Relaxed structures from a DFT study of gaseous VMe2; name: dimethylvanadium

They can include metastable forms and fragments. An ion may have rearranged or come apart. Learned potentials proposed many of the starting structures.

The neutral form of VMe2 (2 C, 6 H and 1 V atoms, quartet), relaxed in ωB97X-D3(BJ):
9
pbc="F F F"
V -0.056 0.829 0.5
C 1.423 0.691 -0.957
H 1.187 -0.056 -1.72
H 1.624 1.644 -1.464
H 2.359 0.377 -0.471
C -1.425 -0.663 0.973
H -1.687 -0.691 2.039
H -1.073 -1.659 0.685
H -2.354 -0.472 0.414

The cation of VMe2 (2 C, 6 H and 1 V atoms, charge +1, quintet), relaxed in ωB97X-D3(BJ):
9
pbc="F F F"
V -0.129 1.749 1.091
C 0.606 0.085 -0.521
H 0.606 -0.322 -1.532
H 0.56 1.182 -0.739
H 1.571 -0.147 -0.066
C -0.577 -0.49 0.268
H -0.621 -0.21 1.351
H -0.476 -1.573 0.344
H -1.54 -0.275 -0.197

The anion of VMe2 (2 C, 6 H and 1 V atoms, charge -1, quintet), relaxed in ωB97X-D3(BJ):
9
pbc="F F F"
V -0.542 0.892 -0.21
C 1.491 0.708 -0.924
H 1.614 -0.159 -1.596
H 1.814 1.595 -1.494
H 2.213 0.584 -0.1
C -1.507 -0.679 0.92
H -0.969 -0.913 1.853
H -1.577 -1.617 0.343
H -2.537 -0.411 1.209
